Relaxed structures: amorphous Si67P23Al10 oxide

A learned potential made each cell by melting and quenching, and DFT then relaxed it at 0 K.

A cell of the glass, with its volume free (Al3O66P7Si22), relaxed in r2SCAN+rVV10:
98
Lattice="10.9555 0 0 0 10.9555 0 0 0 10.9555" pbc="T T T"
O 8.834 6.944 0.08
Si 6.191 9.009 0.205
Si 9.461 5.361 0.424
O 5.813 3.189 0.596
O 8.082 4.531 0.606
O 3.613 4.599 0.601
P 1.436 8.529 0.802
O 10.52 3.616 0.887
O 1.827 9.975 1.22
O 2.325 7.477 1.253
O 10.895 8.386 1.26
O 0.92 1.484 1.406
Si 4.611 3.76 1.536
O 6.475 8.972 1.773
P 10.878 2.619 1.916
O 10.104 5.882 1.858
Si 1.268 0.12 2.275
Si 10.145 7.407 2.339
O 9.558 1.891 2.362
O 3.639 2.911 2.472
O 5.499 4.765 2.595
O 2.087 5.311 2.845
O 8.777 8.077 2.796
O 8.156 10.629 2.758
O 10.812 10.647 2.94
Si 7.558 9.136 2.955
Si 9.434 0.51 3.225
O 0.636 3.07 3.189
O 2.381 0.177 3.421
Al 2.297 3.664 3.373
O 0.208 7.38 3.679
Si 1.561 6.357 3.89
P 5.764 4.882 4.09
O 7.237 5.247 4.306
O 2.705 7.411 4.395
O 6.907 8.879 4.391
O 4.59 9.88 4.515
O 4.265 1.349 4.695
O 4.819 5.923 4.654
Si 3.419 10.951 4.661
O 9.285 0.86 4.794
O 5.553 3.567 4.842
O 2.877 3.549 5.023
O 0.998 5.507 5.171
Si 4.203 2.763 5.394
O 9.105 6.696 5.424
O 10.156 9.43 5.434
Si 3.816 6.957 5.49
Al 10.449 7.753 5.475
Si 5.804 9.302 5.53
Si 8.078 5.552 5.744
O 4.787 8.077 6.029
O 2.532 10.709 6.02
Si 9.865 10.88 5.984
O 6.313 10.881 6.133
O 0.156 0.73 6.621
O 8.554 4.301 6.558
O 6.796 6.176 6.617
Si 1.38 6.027 6.684
O 3.027 6.19 6.678
O 0.635 7.449 6.735
O 6.892 8.686 6.902
O 4.467 2.511 6.959
O 7.561 1.912 7.095
O 8.674 10.701 7.136
Si 1.57 0.226 7.227
P 7.297 0.446 7.19
P 6.796 7.353 7.591
O 0.865 5.005 7.785
Al 8.474 3.24 7.947
O 2.309 1.399 8.08
O 1.082 9.9 8.164
Si 3.704 2.201 8.332
O 5.533 7.2 8.42
O 4.471 9.902 8.366
O 8.053 7.156 8.475
O 6.732 0.112 8.617
O 10.124 3.131 8.567
O 3.684 3.581 9.104
Si 0.146 4.301 9.066
O 10.026 8.64 9.147
P 5.242 10.828 9.189
O 4.661 1.292 9.312
O 7.344 3.481 9.251
P 0.265 9.623 9.458
O 3.435 6.123 9.587
Si 4.953 6.613 9.845
Si 8.688 7.926 9.798
O 10.198 5.341 9.928
O 1.442 4.136 10.059
Si 2.964 4.633 10.09
O 1.305 8.636 10.187
O 10.81 10.788 10.226
O 5.968 5.459 10.284
O 7.545 8.976 10.259
Si 6.83 4.108 10.617
O 5.52 10.439 10.668
O 5.113 7.858 10.851

A cell of the glass, with its volume free (Al4O70P8Si22), relaxed in r2SCAN+rVV10:
104
Lattice="11.3879 0 0 0 11.3879 0 0 0 11.3879" pbc="T T T"
P 2.397 4.852 0.433
O 10.018 5.588 0.684
O 0.666 7.401 0.769
O 0.317 9.983 0.894
O 6.779 8.209 1.03
Si 0.104 0.172 1.139
O 1.575 0.795 1.33
O 4.093 1.559 1.342
O 1.076 4.937 1.257
O 3.543 5.299 1.318
Si 11.331 6.146 1.461
Si 2.848 1.138 2.238
O 8.404 10.202 2.318
Al 7.099 9.126 2.438
O 10.618 0.274 2.482
Al 4.233 5.292 2.939
O 5.78 6.116 2.922
O 11.039 6.58 2.979
O 5.681 10.091 3.032
O 3.342 11.116 3.031
Si 9.672 10.551 3.215
O 2.355 2.225 3.332
O 10.538 9.183 3.442
O 7.462 7.836 3.609
O 3.737 8.739 3.568
O 4.391 3.771 3.717
P 4.344 10.171 3.698
O 3.114 6.363 3.771
Si 11.189 7.84 4.047
P 6.611 6.681 4.072
O 1.459 8.178 4.117
P 2.863 7.684 4.434
Si 3.28 2.917 4.504
O 7.548 5.522 4.552
O 9.17 11.269 4.587
O 5.757 7.068 5.231
O 4.445 10.539 5.192
O 3.738 1.586 5.315
O 8.673 3.511 5.353
O 10.682 7.508 5.489
O 2.608 3.92 5.551
P 7.735 4.524 5.78
O 3.384 7.807 5.832
Si 9.857 0.231 5.993
O 11.126 10.619 6.052
Si 3.653 0.252 6.195
O 10.474 1.697 6.201
O 1.285 6.087 6.158
O 6.344 3.979 6.273
O 2.28 10.911 6.606
Si 1.726 4.642 6.694
Al 4.885 7.395 6.719
O 1.164 8.53 6.819
O 8.032 5.465 7.013
Si 0.149 7.144 6.961
Si 0.933 10.075 6.969
O 0.563 3.612 7.052
O 8.755 0.035 7.175
O 10.513 5.862 7.262
O 5.618 8.81 7.368
O 4.544 0.615 7.531
Si 10.774 2.649 7.459
O 5.015 5.859 7.53
Si 5.591 4.406 7.687
O 10.208 8.283 7.847
O 4.672 3.102 7.91
O 9.496 3.537 7.961
Si 9.354 5.15 7.974
O 2.474 1.904 8.091
O 2.556 4.937 8.101
P 3.903 1.814 8.379
O 0.291 10.238 8.539
O 0.826 6.877 8.632
Si 8.326 11.274 8.714
O 11.06 1.761 8.806
Si 5.846 9.485 8.789
O 6.798 10.8 8.825
P 10.513 9.259 8.924
Si 2.219 6.241 8.991
O 3.377 7.416 8.965
O 6.525 4.398 9.104
O 9.273 10.075 9.325
O 4.367 9.821 9.438
O 9.168 5.56 9.546
O 8.655 1.17 9.66
O 4.331 1.581 9.826
O 6.516 8.375 9.795
Si 10.121 1.77 10.121
Si 3.523 8.602 10.086
O 10.875 8.598 10.26
P 6.4 4.628 10.63
O 2.27 5.776 10.605
O 2.09 9.058 10.631
O 10.016 3.267 10.763
Si 9.322 4.705 10.907
O 6.038 6.075 10.915
O 5.392 3.701 11.232
Si 5.977 7.717 11.167
O 10.764 0.834 11.258
Al 4.117 2.483 11.292
O 2.61 3.434 11.339
O 7.75 4.357 11.314
O 4.385 8.017 11.335
Si 0.685 8.77 11.339

A cell of the glass, with its volume free (Al3O66P7Si22), relaxed in r2SCAN+rVV10:
98
Lattice="11.5052 0 0 0 11.5052 0 0 0 11.5052" pbc="T T T"
O 4.455 3.041 0.056
Si 3.16 10.499 0.05
O 3.995 0.376 0.243
O 9.291 9.807 0.162
O 7.495 7.883 0.315
O 10.553 4.652 0.609
O 1.616 10.842 0.609
Si 3.939 1.812 1.006
O 0.089 1.158 1.071
Si 8.698 8.715 1.121
O 3.479 9.383 1.192
O 2.424 2.289 1.332
Si 8.542 1.442 1.403
O 9.918 7.705 1.515
O 7.011 1.731 1.774
O 1.128 8.171 1.831
O 9.396 2.673 1.891
Si 10.357 3.939 2.033
Si 1.08 2.028 2.146
O 8.998 0.161 2.377
Si 2.457 8.937 2.374
O 7.955 9.406 2.436
O 4.634 1.527 2.46
O 0.294 3.376 2.511
Si 11.19 7.894 2.503
Si 6.114 1.388 3.087
O 9.621 4.883 3.108
P 8.124 10.704 3.223
O 3.272 7.898 3.324
O 1.983 10.186 3.293
O 10.835 9.172 3.423
O 1.443 1.232 3.481
O 11.341 6.578 3.455
O 6.778 11.369 3.477
P 9.97 6.059 4.106
O 8.953 7.113 4.139
O 5.666 8.465 4.061
O 6.345 2.375 4.297
Si 1.471 11.348 4.286
P 4.327 8.092 4.473
O 8.887 10.438 4.545
Si 10.47 9.924 4.774
O 11.448 11.195 4.829
O 4.134 6.754 5.233
O 4.927 11.371 5.307
O 10.356 5.412 5.419
O 3.589 9.143 5.417
Si 6.453 3.329 5.606
O 7.843 4.091 5.641
O 5.177 4.363 5.619
O 2.432 11.337 5.585
P 3.824 10.66 5.938
O 10.763 9.063 6.116
Si 4.68 5.71 6.359
Al 9.175 4.752 6.544
O 6.303 2.374 6.923
O 5.906 6.418 7.149
O 10.097 3.514 7.32
O 3.473 5.431 7.408
O 3.815 10.459 7.444
P 11.353 8.948 7.571
O 8.511 5.925 7.658
O 1.307 9.375 7.656
O 11.291 7.424 7.856
O 0.714 1.889 8.027
Si 7.019 5.888 8.187
Si 10.693 2.496 8.332
Si 6.193 2.837 8.455
Al 2.933 9.345 8.492
O 10.448 9.752 8.467
O 6.665 4.375 8.643
O 3.571 7.743 8.656
O 9.581 1.42 8.845
Si 3.19 6.205 8.837
O 4.675 2.812 8.974
O 1.626 6.133 9.268
O 7.055 1.868 9.423
Si 0.182 6.84 9.387
Si 1.218 2.405 9.508
O 6.832 6.854 9.557
O 10.656 5.632 9.663
O 11.287 3.109 9.812
O 2.399 3.379 9.832
O 8.993 8.052 9.812
O 4.047 5.299 9.95
Si 8.555 1.967 9.979
Si 3.956 3.68 10.127
O 3.06 10.042 10.065
Al 10.292 9.368 10.25
O 8.877 3.526 10.308
O 0.081 8.118 10.355
O 1.475 1.118 10.482
P 7.996 7.189 10.506
O 11.113 11.019 10.629
Si 9.774 4.809 10.708
O 8.531 5.856 11.043
P 0.608 0.246 11.412
O 8.698 1.119 11.353

A cell of the glass, with its volume free (Al4O70P8Si22), relaxed in r2SCAN+rVV10:
104
Lattice="11.4132 0 0 0 11.4132 0 0 0 11.4132" pbc="T T T"
O 3.206 2.884 0.035
O 5.868 4.283 0.079
Si 5.617 9.707 0.516
O 0.293 10.784 0.678
O 4.508 8.595 0.892
O 2.631 0.521 1.003
O 9.209 7.152 1.389
O 7.922 0.791 1.529
O 5.015 6.255 1.504
Si 5.814 4.868 1.608
O 10.947 5.031 1.815
Si 1.41 11.209 1.809
O 6.212 10.319 1.88
O 2.884 7.336 2.095
P 4.421 7.578 2.084
O 7.326 4.969 2.179
Al 10.649 6.752 2.323
O 0.379 7.971 2.378
O 5.015 3.807 2.519
O 2.082 9.912 2.506
Si 6.884 0.188 2.587
O 0.702 0.819 2.8
Si 1.83 8.367 2.863
O 5.804 1.301 3.021
P 10.778 4.552 3.259
O 5.052 8.002 3.326
O 9.372 3.864 3.476
Si 5.533 2.758 3.654
O 0.446 3.6 3.694
Si 7.884 4.547 3.651
O 10.672 5.922 3.97
O 7.658 11.136 3.964
Al 0.704 1.882 4.108
O 6.931 3.382 4.245
O 2.205 8.121 4.407
O 10.02 10.381 4.532
O 7.886 5.894 4.552
O 4.425 2.745 4.787
P 8.692 10.728 5.016
O 2.059 1.574 5.114
O 10.698 1.829 5.162
O 4.146 6.492 5.658
Si 2.728 7.339 5.687
Si 3.211 2.413 5.783
O 5.916 0.304 6.018
O 1.594 6.232 6.029
O 8.01 9.691 5.954
O 8.787 0.571 6.094
Si 8.062 6.183 6.143
P 10.108 1.334 6.425
O 2.609 3.788 6.361
O 8.784 4.808 6.627
O 6.612 6.608 6.736
O 8.971 7.407 6.683
O 0.052 4.296 6.817
O 2.905 8.453 6.839
Si 1.565 4.881 6.907
Si 5.095 6.096 6.901
O 3.939 1.58 7.029
O 5.382 4.455 7.005
O 11.1 0.458 7.197
P 5.389 1.012 7.166
Si 8.72 8.907 7.224
O 9.677 2.481 7.363
Si 9.995 4.119 7.423
O 6.313 2.292 7.522
O 10.18 9.487 7.557
P 5.872 3.624 8.215
O 1.287 9.963 8.169
Si 11.22 10.533 8.177
O 4.392 6.507 8.284
Si 2.542 8.958 8.317
O 2.03 5.242 8.399
O 5.424 0.276 8.528
O 7.801 9.153 8.54
O 7.056 4.235 8.922
O 9.931 4.69 8.911
O 3.77 9.773 8.956
O 4.716 3.379 9.149
Si 3.026 6.249 9.197
O 2.265 7.69 9.289
O 10.802 10.981 9.641
Si 4.309 11.137 9.597
O 3.18 0.816 9.81
Si 7.91 9.409 10.147
P 10.451 4.655 10.416
O 8.085 10.962 10.543
O 0.406 4.215 10.559
O 3.509 5.599 10.553
O 9.072 8.332 10.634
O 0.928 1.512 10.698
O 7.437 2.207 10.75
Al 4.204 4.037 10.713
Al 7.546 4.007 10.667
O 10.317 6.247 10.757
O 7.8 6.092 10.926
Si 11.186 0.426 10.975
O 6.639 8.883 10.983
O 5.031 10.888 11.012
Si 2.495 1.506 11.129
O 9.277 3.995 11.125
P 8.992 6.919 11.305
Si 8.274 0.993 11.356
O 9.866 1.236 11.363

A cell of the glass, with its volume free (Al2O67P8Si22), relaxed in r2SCAN+rVV10:
99
Lattice="11.3319 0 0 0 11.3319 0 0 0 11.3319" pbc="T T T"
O 4.956 1.778 0
O 7.105 3.513 0.235
O 6.702 7.845 0.318
O 1.157 4.681 0.392
O 2.904 0.239 0.595
O 7.396 1.017 1.241
O 5.492 10.695 1.237
O 0.364 9.429 1.307
Si 7.286 2.657 1.548
O 9.085 7.646 1.531
Si 7.59 8.244 1.568
O 7.812 9.9 1.631
P 6.808 11.056 1.823
Si 0.748 5.007 1.928
Si 2.543 0.87 1.992
O 2.658 2.529 2.107
O 8.708 2.953 2.221
O 0.055 6.448 2.154
O 1.001 0.481 2.352
O 11.079 3.865 2.459
O 6.139 2.988 2.639
Si 9.892 6.849 2.694
Si 0.621 10.26 2.666
O 2.118 4.818 2.839
O 6.895 7.771 2.944
O 9.101 5.473 3.01
O 5.617 5.608 2.977
Si 9.595 3.932 3.129
O 3.495 0.33 3.213
O 6.656 11.283 3.336
P 2.619 3.448 3.36
O 1.872 9.629 3.53
O 10.553 10.277 3.464
Si 5.587 4.114 3.652
P 5.742 7.02 3.727
O 4.511 7.79 3.742
O 4.026 3.658 3.889
O 9.928 7.785 4.004
Si 2.831 10.684 4.343
O 1.738 2.883 4.418
Si 9.851 9.305 4.538
O 9.536 3.498 4.663
O 8.319 9.823 4.749
Si 7.516 11.209 4.725
O 8.403 1.169 4.908
O 6.394 4.172 5.039
O 6.482 6.685 5.061
O 1.923 0.162 5.341
O 4.128 10.157 5.267
Si 9.473 2.19 5.61
O 10.891 1.515 5.711
Al 1.245 1.715 5.663
O 6.321 11.261 5.825
O 10.629 9.441 5.917
P 6.075 5.415 6.116
O 4.617 5.461 6.281
P 4.977 10.792 6.379
O 4.326 0.708 6.967
O 2.018 2.126 7.145
O 8.91 2.525 7.089
O 0.292 5.102 7.113
O 7.094 5.404 7.169
O 5.332 9.747 7.409
Si 10.776 9.231 7.478
O 0.965 8.887 7.844
Si 2.961 1.116 7.896
O 9.883 7.994 7.982
O 10.301 10.632 8.222
O 2.343 11.019 8.269
P 0.154 4.795 8.521
Si 9.296 2.754 8.623
O 3.421 8.621 8.709
O 10.759 3.446 8.849
Si 2.095 9.521 8.799
Si 4.917 9.185 8.932
O 3.488 1.786 9.241
O 5.981 8.023 9.187
O 8.22 3.71 9.31
O 1.531 4.575 9.29
O 9.45 1.313 9.403
O 5.567 3.385 9.386
O 10.736 5.857 9.405
Si 9.934 7.284 9.427
P 9.529 11.091 9.523
O 8.243 10.428 9.728
O 8.44 7.062 9.887
O 4.865 10.426 9.92
Si 6.851 4.087 10.063
Si 4.344 2.731 10.204
Si 6.873 7.146 10.186
O 6.422 5.616 10.26
O 1.56 9.609 10.315
O 10.701 8.211 10.503
P 2.26 5.006 10.631
O 2.736 6.375 10.686
O 10.568 10.849 10.685
O 3.331 3.889 10.812
Si 0.146 9.505 11.056
Al 4.503 0.088 11.274

A cell of the glass, with its volume free (Al3O66P7Si22), relaxed in r2SCAN+rVV10:
98
Lattice="11.236 0 0 0 11.236 0 0 0 11.236" pbc="T T T"
O 6.976 9.498 0.154
Si 5.576 3.56 0.375
O 4.106 0.014 0.479
O 9.187 7.088 0.588
O 0.098 5.611 0.665
Si 6.008 8.266 0.777
O 6.881 0.689 0.903
O 4.16 4.204 0.935
O 2.082 9.525 0.904
O 9.091 10.686 0.909
P 7.557 10.676 1.207
O 4.645 8.834 1.368
Si 3.556 10.037 1.355
O 6.631 3.312 1.55
O 6.888 7.441 1.829
O 2.314 5.359 2.022
Si 8.369 6.837 1.978
Si 0.704 5.408 2.14
P 3.581 4.498 2.349
O 8.23 5.297 2.373
O 9.071 2.919 2.601
O 7.4 10.004 2.559
Si 7.689 3.792 2.657
O 2.981 3.105 2.822
O 0.185 4.068 2.849
O 3.424 10.501 2.886
O 0.283 6.709 3.035
O 9.201 7.605 3.172
O 4.516 5.118 3.276
Si 10.37 3.046 3.519
O 11.1 1.58 3.557
O 0.939 10.64 3.814
O 5.041 1.96 3.941
O 9.723 10.748 3.95
O 7.495 1.015 4.123
O 7.07 3.591 4.123
P 10.464 7.295 4.057
Al 7.965 10.623 4.131
Si 3.541 2.389 4.205
Si 2.542 10.766 4.171
P 10.972 0.222 4.297
O 2.689 1.07 4.617
Si 6.506 2.135 4.649
O 10.958 8.398 4.849
O 9.996 6.051 4.889
O 10.128 3.498 5.075
O 2.852 9.676 5.299
O 3.258 3.46 5.374
O 7.547 9.662 5.46
O 11.078 0.519 5.798
O 1.011 4.911 5.768
Si 10.626 4.872 5.807
O 5.098 9.007 6.033
O 6.297 2.044 6.216
O 7.093 7.222 6.232
Si 2.082 3.868 6.387
Si 6.693 8.802 6.475
P 3.631 9.071 6.531
O 1.283 2.543 6.791
O 7.445 4.524 6.886
O 5.075 5.671 6.856
O 3.049 7.841 7.037
Si 6.736 5.924 7.091
Si 0.353 1.297 7.167
O 10.122 5.104 7.334
Al 6.743 3.033 7.519
O 3.607 10.291 7.529
O 2.91 4.597 7.586
O 10.274 1.788 7.926
P 4.36 4.838 7.938
O 1.222 0.214 7.953
O 6.833 9.155 8.025
O 5.143 3.568 8.189
Si 2.564 10.872 8.643
O 7.747 2.21 8.664
O 6.84 6.298 8.687
P 10.602 4.871 8.821
O 0.751 4.439 8.926
Si 9.264 2.291 9.109
O 4.331 5.685 9.239
O 3.333 0.817 9.422
O 9.561 3.885 9.417
Al 7.1 10.156 9.376
O 10.245 6.213 9.55
O 2.093 9.63 9.572
O 8.793 10.451 9.566
O 5.793 11.215 9.608
Si 5.82 6.033 9.888
Si 4.67 0.781 10.391
O 9.671 1.497 10.463
O 6.261 4.744 10.733
O 5.652 7.369 10.74
Si 9.723 11.127 10.676
O 5.106 2.294 10.766
Si 1.11 9.454 10.844
O 0.024 10.652 10.785
O 0.289 8.061 10.89
Si 10.585 6.772 11.052
